Relaxed structures from a DFT study of MeOH adsorbed on amorphous SiO2 with 2.1 OSiMe3 and 2.1 OH per nm²

They can include metastable forms and reference structures, such as a clean host or a free molecule. Learned potentials proposed many of the starting structures, and made any amorphous part.

A slab (C10H40O61Si32), relaxed in r2SCAN+rVV10 with the first 34 atoms held:
143
Lattice="12.0481 0 0 -0.1842 12.0409 0 0 0 31" pbc="T T F"
H 6.495 8.504 5
H 1.397 2.37 5.221
H 5.891 4.253 5.189
H 11.44 11.547 5.236
O 0.269 11.591 5.618
O 0.771 2.226 5.933
O 8.161 3.645 6.092
H 10.633 4.226 6.212
Si 6.606 3.958 6.436
Si 6.571 8.685 6.449
Si 0.771 0.764 6.654
O 7.192 10.182 6.744
H 2.94 4.14 6.884
Si 9.444 3.98 7.027
O 5.941 2.668 7.147
O 7.549 7.546 7.092
O 5.076 8.57 7.086
O 2.237 0.405 7.21
O 6.488 5.182 7.481
O 9.145 0.083 7.704
O 11.695 0.874 7.784
O 9.067 5.368 7.81
O 3.884 10.753 7.875
O 9.703 2.679 7.951
Si 7.654 6.183 7.968
Si 7.948 10.878 8
Si 3.326 0.06 8.346
Si 10.2 1.178 8.301
Si 4.285 9.267 8.312
O 8.806 9.659 8.647
O 2.967 8.441 8.835
O 6.863 11.426 9.101
O 5.329 9.28 9.562
O 2.308 11.819 9.685
Si 3.014 4.298 8.332
O 3.022 5.894 8.466
O 4.473 1.162 8.66
Si 5.366 2.514 8.667
O 4.381 3.742 8.989
O 1.802 3.61 9.164
O 7.298 6.471 9.511
Si 2.859 7.023 9.577
O 6.535 2.621 9.797
O 10.347 1.096 9.903
Si 9.179 9.466 10.217
O 1.422 6.794 10.293
O 10.667 10 10.46
O 11.732 3.271 10.568
O 4.138 7.036 10.588
Si 1.298 3.32 10.68
O 8.997 7.961 10.747
Si 7.098 11.5 10.701
O 9.046 3.164 10.778
Si 10.457 2.353 10.936
Si 4.982 8.397 10.922
Si 7.606 2.442 11.007
Si 7.665 7.052 10.966
Si 1.995 0.298 11.127
O 7.955 0.864 11.051
O 8.149 10.349 11.11
O 1.97 1.93 11.22
O 0.302 11.837 11.319
O 6.413 7.95 11.532
O 1.693 4.578 11.662
Si 11.422 10.604 11.749
O 5.836 11.343 11.705
Si 1.17 6.123 11.752
O 4.003 9.256 11.883
O 7.981 5.881 12.004
O 11.697 6.166 12.315
O 0.302 9.378 12.255
O 2.723 11.612 12.258
O 10.757 1.795 12.416
O 7.082 2.783 12.501
O 1.932 7.174 12.755
O 10.342 11.203 12.818
Si 3.353 10.286 12.953
Si 1.137 8.494 13.324
H 7.861 10.226 13.287
Si 5.912 11.345 13.352
Si 10.288 0.662 13.465
Si 8.514 5.697 13.531
O 9.241 4.241 13.582
O 8.739 0.984 13.79
Si 11.238 6.561 13.848
O 9.656 6.849 13.824
O 6.202 0.795 13.915
Si 7.396 1.902 13.853
O 2.272 9.498 13.885
O 7.09 10.34 13.859
O 4.532 10.755 13.941
H 9.903 4.141 14.276
O 0.016 7.897 14.336
H 4.63 7.641 14.464
O 7.33 5.841 14.595
H 4.297 3.201 14.679
O 11.158 0.738 14.809
H 5.093 4.782 14.752
H 1.839 3.36 14.95
O 11.586 5.353 14.85
H 7.058 6.747 14.906
H 6.609 8.893 14.908
O 7.341 2.76 15.194
H 10.27 9.747 15.335
C 4.744 3.939 15.351
C 5 7.886 15.466
O 6.409 8.12 15.464
H 0.396 2.57 15.574
H 2.412 6.318 15.568
C 1.176 3.294 15.816
H 4.457 8.752 15.848
H 8.861 10.699 15.821
H 1.07 10.791 15.884
H 3.957 4.288 16.023
H 4.823 7.033 16.119
C 9.888 10.437 16.09
Si 0.445 4.955 16.191
Si 6.158 3.179 16.289
Si 10.963 11.948 16.257
H 5.098 0.941 16.45
C 1.771 6.237 16.45
H 1.508 0.32 16.645
C 0.675 11.483 16.632
H 1.761 2.903 16.652
H 1.348 7.222 16.656
H 7.333 5.218 17.033
H 9.847 9.894 17.038
C 5.585 1.624 17.149
H 9.489 1.466 17.203
H 2.407 5.96 17.296
H 10.465 4.248 17.417
C 10.451 1.066 17.537
C 6.935 4.329 17.524
H 6.421 1.093 17.611
C 11.308 4.911 17.625
H 0.751 10.994 17.607
H 11.12 1.91 17.719
H 10.903 5.906 17.823
H 4.869 1.86 17.942
H 7.753 3.831 18.052
H 6.206 4.645 18.275
H 10.29 0.557 18.49
H 11.79 4.559 18.541

A slab (C10H40O61Si32), relaxed in r2SCAN+rVV10 with the first 34 atoms held:
143
Lattice="12.0481 0 0 -0.1842 12.0409 0 0 0 31" pbc="T T F"
H 6.495 8.504 5
H 1.397 2.37 5.221
H 5.891 4.253 5.189
H 11.44 11.547 5.236
O 0.269 11.591 5.618
O 0.771 2.226 5.933
O 8.161 3.645 6.092
H 10.633 4.226 6.212
Si 6.606 3.958 6.436
Si 6.571 8.685 6.449
Si 0.771 0.764 6.654
O 7.192 10.182 6.744
H 2.94 4.14 6.884
Si 9.444 3.98 7.027
O 5.941 2.668 7.147
O 7.549 7.546 7.092
O 5.076 8.57 7.086
O 2.237 0.405 7.21
O 6.488 5.182 7.481
O 9.145 0.083 7.704
O 11.695 0.874 7.784
O 9.067 5.368 7.81
O 3.884 10.753 7.875
O 9.703 2.679 7.951
Si 7.654 6.183 7.968
Si 7.948 10.878 8
Si 3.326 0.06 8.346
Si 10.2 1.178 8.301
Si 4.285 9.267 8.312
O 8.806 9.659 8.647
O 2.967 8.441 8.835
O 6.863 11.426 9.101
O 5.329 9.28 9.562
O 2.308 11.819 9.685
Si 3.013 4.298 8.332
O 3.021 5.894 8.467
O 4.473 1.162 8.661
Si 5.365 2.515 8.667
O 4.38 3.743 8.989
O 1.8 3.611 9.164
O 7.299 6.47 9.512
Si 2.859 7.023 9.578
O 6.534 2.625 9.799
O 10.349 1.097 9.903
Si 9.18 9.466 10.217
O 1.421 6.796 10.294
O 10.669 9.999 10.457
O 11.732 3.273 10.568
O 4.137 7.038 10.59
Si 1.297 3.321 10.679
O 8.997 7.961 10.748
Si 7.1 11.502 10.701
O 9.047 3.166 10.778
Si 10.457 2.353 10.935
Si 4.982 8.397 10.922
O 7.959 0.867 11.041
Si 7.607 2.443 11.005
Si 7.665 7.053 10.967
Si 1.996 0.299 11.127
O 8.152 10.351 11.11
O 1.97 1.931 11.219
O 0.303 11.837 11.316
O 6.413 7.95 11.532
O 1.692 4.579 11.662
Si 11.429 10.6 11.744
O 5.841 11.352 11.711
Si 1.169 6.124 11.753
O 4.005 9.259 11.884
O 7.98 5.883 12.008
O 0.313 9.374 12.244
O 11.696 6.169 12.316
O 2.724 11.614 12.258
O 10.759 1.791 12.414
O 7.086 2.778 12.502
O 1.934 7.171 12.757
O 10.353 11.195 12.819
Si 3.355 10.289 12.953
Si 1.139 8.494 13.322
H 7.869 10.241 13.308
Si 5.913 11.35 13.359
Si 10.292 0.655 13.458
Si 8.516 5.694 13.532
O 9.254 4.243 13.571
O 8.737 0.96 13.769
Si 11.238 6.565 13.849
O 9.655 6.849 13.829
O 6.203 0.798 13.93
Si 7.405 1.895 13.852
O 2.274 9.499 13.885
O 7.087 10.338 13.866
O 4.532 10.759 13.942
H 9.899 4.134 14.279
O 0.013 7.905 14.332
H 4.634 7.636 14.493
O 7.334 5.825 14.601
O 11.153 0.742 14.808
H 1.873 3.371 14.936
O 11.594 5.361 14.854
H 7.062 6.73 14.915
H 6.627 8.884 14.913
H 4.319 3.152 14.965
H 5.085 4.747 15.014
O 7.392 2.755 15.191
H 10.235 9.762 15.349
H 0.415 2.583 15.53
H 2.451 6.301 15.538
C 5.014 7.897 15.488
O 6.425 8.114 15.473
C 4.807 3.882 15.617
C 1.197 3.299 15.791
H 8.841 10.732 15.842
H 4.482 8.777 15.855
H 1.055 10.785 15.872
C 9.867 10.459 16.105
Si 0.474 4.961 16.178
H 4.83 7.06 16.16
Si 10.959 11.959 16.258
Si 6.314 3.127 16.401
H 4.074 4.195 16.365
C 1.808 6.238 16.42
H 1.508 0.309 16.64
H 5.338 0.857 16.602
H 1.768 2.894 16.631
H 1.393 7.229 16.613
C 0.668 11.476 16.625
H 7.538 5.165 17.06
H 9.826 9.919 17.055
H 9.511 1.502 17.202
C 5.857 1.543 17.275
H 2.441 5.967 17.269
H 10.516 4.258 17.439
C 10.468 1.091 17.536
C 7.183 4.273 17.577
C 11.363 4.921 17.632
H 0.743 10.983 17.598
H 6.743 1.031 17.66
H 11.149 1.927 17.71
H 10.96 5.917 17.834
H 8.04 3.777 18.041
H 5.198 1.742 18.125
H 6.513 4.586 18.383
H 10.304 0.589 18.493
H 11.859 4.572 18.54

A slab (C10H40O61Si32), relaxed in r2SCAN+rVV10 with the first 34 atoms held:
143
Lattice="12.0481 0 0 -0.1842 12.0409 0 0 0 31" pbc="T T F"
H 6.495 8.504 5
H 1.397 2.37 5.221
H 5.891 4.253 5.189
H 11.44 11.547 5.236
O 0.269 11.591 5.618
O 0.771 2.226 5.933
O 8.161 3.645 6.092
H 10.633 4.226 6.212
Si 6.606 3.958 6.436
Si 6.571 8.685 6.449
Si 0.771 0.764 6.654
O 7.192 10.182 6.744
H 2.94 4.14 6.884
Si 9.444 3.98 7.027
O 5.941 2.668 7.147
O 7.549 7.546 7.092
O 5.076 8.57 7.086
O 2.237 0.405 7.21
O 6.488 5.182 7.481
O 9.145 0.083 7.704
O 11.695 0.874 7.784
O 9.067 5.368 7.81
O 3.884 10.753 7.875
O 9.703 2.679 7.951
Si 7.654 6.183 7.968
Si 7.948 10.878 8
Si 3.326 0.06 8.346
Si 10.2 1.178 8.301
Si 4.285 9.267 8.312
O 8.806 9.659 8.647
O 2.967 8.441 8.835
O 6.863 11.426 9.101
O 5.329 9.28 9.562
O 2.308 11.819 9.685
Si 3.013 4.299 8.332
O 3.032 5.894 8.463
O 4.475 1.159 8.661
Si 5.364 2.513 8.665
O 4.378 3.738 8.991
O 1.796 3.614 9.158
O 7.314 6.458 9.52
Si 2.86 7.022 9.576
O 6.538 2.622 9.793
O 10.341 1.101 9.904
Si 9.182 9.471 10.216
O 1.419 6.79 10.279
O 10.664 10.019 10.455
O 11.732 3.267 10.571
O 4.138 7.036 10.589
Si 1.299 3.325 10.676
O 9.007 7.965 10.743
Si 7.098 11.497 10.7
O 9.044 3.17 10.803
Si 10.457 2.352 10.942
Si 4.978 8.397 10.923
O 7.957 0.861 11.048
Si 7.605 2.438 11.002
Si 7.674 7.061 10.969
Si 1.991 0.304 11.123
O 8.147 10.346 11.113
O 1.976 1.936 11.213
O 0.294 11.856 11.314
O 6.419 7.961 11.521
O 1.695 4.582 11.652
Si 1.164 6.126 11.742
Si 11.423 10.615 11.745
O 5.835 11.349 11.705
O 3.991 9.275 11.858
O 7.994 5.921 12.045
O 0.307 9.391 12.24
O 11.687 6.169 12.295
O 2.711 11.617 12.259
O 10.742 1.798 12.425
O 7.063 2.758 12.498
O 1.925 7.182 12.737
O 10.345 11.209 12.821
Si 3.335 10.281 12.942
Si 1.129 8.496 13.313
H 7.825 10.174 13.314
Si 5.89 11.324 13.349
Si 10.285 0.663 13.472
Si 8.467 5.782 13.6
O 8.725 0.972 13.796
Si 7.37 1.862 13.835
Si 11.262 6.544 13.845
O 9.683 6.855 13.847
O 6.182 0.769 13.933
O 9.103 4.313 13.859
O 2.262 9.499 13.882
O 7.042 10.294 13.867
O 4.506 10.757 13.938
O 0.011 7.909 14.322
H 6.03 8.739 14.326
H 4.218 3.192 14.545
H 6.595 6.751 14.494
O 5.503 7.935 14.467
H 8.702 3.878 14.626
H 5.078 4.74 14.578
O 7.267 6.031 14.63
O 11.135 0.735 14.828
O 11.735 5.361 14.805
O 7.316 2.757 15.173
C 4.693 3.929 15.199
H 10.375 9.695 15.298
H 1.859 3.459 15.723
H 8.911 10.581 15.748
H 0.329 2.596 15.786
C 4.897 8 15.759
H 4.238 8.867 15.835
H 3.918 4.339 15.852
H 4.309 7.091 15.875
H 1.103 10.875 15.93
C 9.941 10.363 16.045
Si 6.053 3.168 16.211
H 5.023 0.913 16.334
C 0.936 3.347 16.296
Si 10.938 11.922 16.261
Si 0.018 4.957 16.37
H 1.97 6.463 16.544
H 5.652 8.037 16.551
H 1.448 0.399 16.73
C 0.658 11.533 16.681
H 9.83 4.008 16.825
C 5.463 1.611 17.048
H 7.146 5.237 16.981
H 9.899 9.814 16.99
C 1.061 6.304 17.129
H 9.326 1.28 17.204
H 9.871 5.731 17.201
H 0.522 7.253 17.16
H 1.195 2.97 17.289
C 10.441 4.8 17.265
C 10.316 0.965 17.544
C 6.749 4.345 17.466
H 6.281 1.101 17.564
H 0.729 11.027 17.647
H 10.902 1.863 17.744
H 4.702 1.851 17.796
H 7.545 3.88 18.051
H 1.359 6.05 18.15
H 5.963 4.652 18.162
H 10.575 4.564 18.324
H 10.19 0.428 18.487

A slab (C10H40O61Si32), relaxed in r2SCAN+rVV10 with the first 34 atoms held:
143
Lattice="12.0481 0 0 -0.1842 12.0409 0 0 0 31" pbc="T T F"
H 6.495 8.504 5
H 1.397 2.37 5.221
H 5.891 4.253 5.189
H 11.44 11.547 5.236
O 0.269 11.591 5.618
O 0.771 2.226 5.933
O 8.161 3.645 6.092
H 10.633 4.226 6.212
Si 6.606 3.958 6.436
Si 6.571 8.685 6.449
Si 0.771 0.764 6.654
O 7.192 10.182 6.744
H 2.94 4.14 6.884
Si 9.444 3.98 7.027
O 5.941 2.668 7.147
O 7.549 7.546 7.092
O 5.076 8.57 7.086
O 2.237 0.405 7.21
O 6.488 5.182 7.481
O 9.145 0.083 7.704
O 11.695 0.874 7.784
O 9.067 5.368 7.81
O 3.884 10.753 7.875
O 9.703 2.679 7.951
Si 7.654 6.183 7.968
Si 7.948 10.878 8
Si 3.326 0.06 8.346
Si 10.2 1.178 8.301
Si 4.285 9.267 8.312
O 8.806 9.659 8.647
O 2.967 8.441 8.835
O 6.863 11.426 9.101
O 5.329 9.28 9.562
O 2.308 11.819 9.685
Si 3.014 4.302 8.333
O 3.012 5.897 8.471
O 4.471 1.163 8.66
Si 5.364 2.515 8.666
O 4.383 3.746 8.988
O 1.803 3.614 9.166
O 7.307 6.464 9.514
Si 2.854 7.025 9.585
O 6.534 2.615 9.799
O 10.339 1.099 9.904
Si 9.198 9.469 10.21
O 1.417 6.798 10.306
O 10.677 10.028 10.449
O 11.732 3.271 10.557
O 4.14 7.033 10.587
Si 1.299 3.326 10.682
O 9.016 7.963 10.732
Si 7.102 11.48 10.704
O 9.038 3.165 10.8
Si 10.456 2.358 10.93
Si 4.979 8.397 10.921
Si 7.601 2.428 11.008
Si 7.673 7.069 10.96
Si 2.013 0.307 11.132
O 7.95 0.85 11.058
O 8.169 10.344 11.109
O 1.984 1.941 11.22
O 0.314 11.862 11.328
O 6.421 7.969 11.514
O 1.68 4.583 11.669
Si 11.435 10.623 11.743
O 5.858 11.286 11.72
Si 1.155 6.13 11.768
O 3.981 9.254 11.862
O 7.999 5.918 12.023
O 0.318 9.391 12.221
O 2.749 11.628 12.261
O 10.751 1.813 12.412
O 11.686 6.163 12.351
O 7.067 2.742 12.507
O 1.917 7.184 12.766
O 10.363 11.221 12.826
Si 3.362 10.284 12.95
H 7.837 10.084 13.212
Si 1.133 8.519 13.316
Si 5.951 11.25 13.369
Si 10.309 0.681 13.467
Si 8.41 5.898 13.599
O 8.766 1.009 13.833
Si 7.372 1.836 13.839
O 9.657 6.941 13.828
O 6.218 0.712 13.928
Si 11.231 6.602 13.877
O 2.263 9.522 13.879
O 7.169 10.307 13.873
O 4.553 10.698 13.944
O 8.975 4.427 13.959
H 4.338 3.241 14.102
H 5.18 4.795 14.291
O -0.004 7.964 14.327
O 7.149 6.348 14.489
H 1.791 3.417 14.732
H 8.499 3.968 14.668
O 11.206 0.778 14.793
C 4.7 3.974 14.828
O 11.603 5.471 14.938
O 7.256 2.742 15.171
H 7.298 7.055 15.161
H 3.832 4.379 15.351
H 2.519 6.39 15.42
H 0.406 2.656 15.492
H 10.169 9.879 15.484
C 1.23 3.348 15.667
H 1.044 10.754 15.877
H 8.847 10.991 15.9
Si 5.886 3.213 16.034
H 8.013 8.955 16.015
H 4.763 1.003 16.142
Si 0.577 5.015 16.152
C 9.838 10.637 16.2
Si 11.216 0.028 16.272
C 1.946 6.267 16.342
H 1.894 2.918 16.422
O 7.765 8.097 16.383
H 9.798 7.607 16.5
H 1.602 0.295 16.559
H 1.55 7.247 16.621
C 0.718 11.498 16.607
H 6.772 5.367 16.815
C 5.163 1.713 16.867
H 2.646 5.959 17.124
C 8.878 7.546 17.086
H 9.678 1.691 17.246
H 9.757 10.172 17.185
C 6.48 4.436 17.3
H 8.649 6.498 17.272
H 5.912 1.194 17.472
C 10.636 1.255 17.544
H 4.35 2.01 17.536
H 10.693 4.378 17.564
H 0.802 11.049 17.6
H 11.351 2.069 17.669
C 11.607 4.957 17.714
H 7.333 4.046 17.862
H 5.688 4.667 18.016
H 11.32 5.966 18.022
H 9.022 8.049 18.047
H 10.499 0.778 18.518
H 0.11 4.505 18.543

A slab (C9H36O60Si32), relaxed in r2SCAN+rVV10 with the first 34 atoms held:
137
Lattice="12.0481 0 0 -0.1842 12.0409 0 0 0 31" pbc="T T F"
H 6.495 8.504 5
H 1.397 2.37 5.221
H 5.891 4.253 5.189
H 11.44 11.547 5.236
O 0.269 11.591 5.618
O 0.771 2.226 5.933
O 8.161 3.645 6.092
H 10.633 4.226 6.212
Si 6.606 3.958 6.436
Si 6.571 8.685 6.449
Si 0.771 0.764 6.654
O 7.192 10.182 6.744
H 2.94 4.14 6.884
Si 9.444 3.98 7.027
O 5.941 2.668 7.147
O 7.549 7.546 7.092
O 5.076 8.57 7.086
O 2.237 0.405 7.21
O 6.488 5.182 7.481
O 9.145 0.083 7.704
O 11.695 0.874 7.784
O 9.067 5.368 7.81
O 3.884 10.753 7.875
O 9.703 2.679 7.951
Si 7.654 6.183 7.968
Si 7.948 10.878 8
Si 3.326 0.06 8.346
Si 10.2 1.178 8.301
Si 4.285 9.267 8.312
O 8.806 9.659 8.647
O 2.967 8.441 8.835
O 6.863 11.426 9.101
O 5.329 9.28 9.562
O 2.308 11.819 9.685
Si 3.014 4.298 8.332
O 3.02 5.894 8.466
O 4.472 1.163 8.66
Si 5.366 2.514 8.668
O 4.381 3.743 8.989
O 1.8 3.612 9.164
O 7.299 6.468 9.512
Si 2.858 7.023 9.577
O 6.534 2.624 9.801
O 10.346 1.096 9.904
Si 9.188 9.471 10.214
O 1.42 6.795 10.293
O 10.677 10.001 10.453
O 11.73 3.271 10.566
O 4.138 7.036 10.587
Si 1.296 3.32 10.679
O 9.001 7.963 10.742
Si 7.097 11.493 10.705
O 9.044 3.164 10.79
Si 10.455 2.352 10.936
Si 4.977 8.401 10.922
O 7.951 0.862 11.05
Si 7.602 2.438 11.013
Si 7.664 7.066 10.959
Si 2.003 0.298 11.131
O 8.162 10.353 11.105
O 1.971 1.932 11.219
O 0.31 11.837 11.325
O 6.41 7.953 11.53
O 1.686 4.579 11.663
Si 11.427 10.604 11.747
O 5.847 11.323 11.717
Si 1.167 6.126 11.752
O 3.99 9.256 11.874
O 7.976 5.903 12.014
O 11.693 6.168 12.322
O 0.299 9.373 12.254
O 2.735 11.619 12.262
O 10.759 1.799 12.418
O 7.082 2.777 12.509
O 1.93 7.174 12.755
O 10.345 11.204 12.814
Si 3.365 10.29 12.957
Si 1.144 8.5 13.324
H 7.909 10.249 13.323
Si 5.94 11.307 13.372
Si 10.291 0.661 13.462
Si 8.51 5.74 13.535
O 9.183 4.274 13.673
O 8.745 0.983 13.791
O 9.66 6.872 13.83
O 6.206 0.772 13.921
Si 7.389 1.883 13.857
Si 11.244 6.575 13.853
O 2.273 9.506 13.883
O 7.122 10.325 13.875
O 4.547 10.733 13.945
H 9.907 4.206 14.308
O 0.025 7.905 14.341
O 7.295 5.938 14.591
H 6.868 6.799 14.602
O 11.166 0.737 14.804
H 1.855 3.382 14.888
O 11.569 5.363 14.86
H 4.294 3.206 15.018
O 7.34 2.75 15.193
H 5.046 4.797 15.189
H 10.319 9.738 15.352
H 0.41 2.581 15.494
H 2.447 6.313 15.559
C 4.781 3.884 15.724
C 1.192 3.297 15.753
H 8.895 10.676 15.816
H 1.102 10.819 15.885
C 9.923 10.432 16.098
Si 0.468 4.95 16.172
Si 10.983 11.954 16.254
Si 6.297 3.08 16.439
C 1.791 6.233 16.43
H 4.053 4.134 16.498
H 1.522 0.35 16.645
H 5.303 0.817 16.597
H 1.777 2.884 16.578
H 1.366 7.218 16.628
C 0.698 11.506 16.631
H 7.565 5.088 17.094
H 9.884 9.9 17.052
H 9.5 1.467 17.19
C 5.844 1.478 17.277
H 2.416 5.959 17.284
H 10.513 4.229 17.431
C 10.463 1.073 17.529
H 6.733 0.945 17.625
C 7.209 4.196 17.613
C 11.365 4.883 17.632
H 0.778 11.02 17.607
H 11.128 1.92 17.706
H 10.971 5.876 17.86
H 8.071 3.684 18.05
H 5.208 1.658 18.148
H 6.564 4.514 18.436
H 10.303 0.568 18.485
H 11.867 4.51 18.528
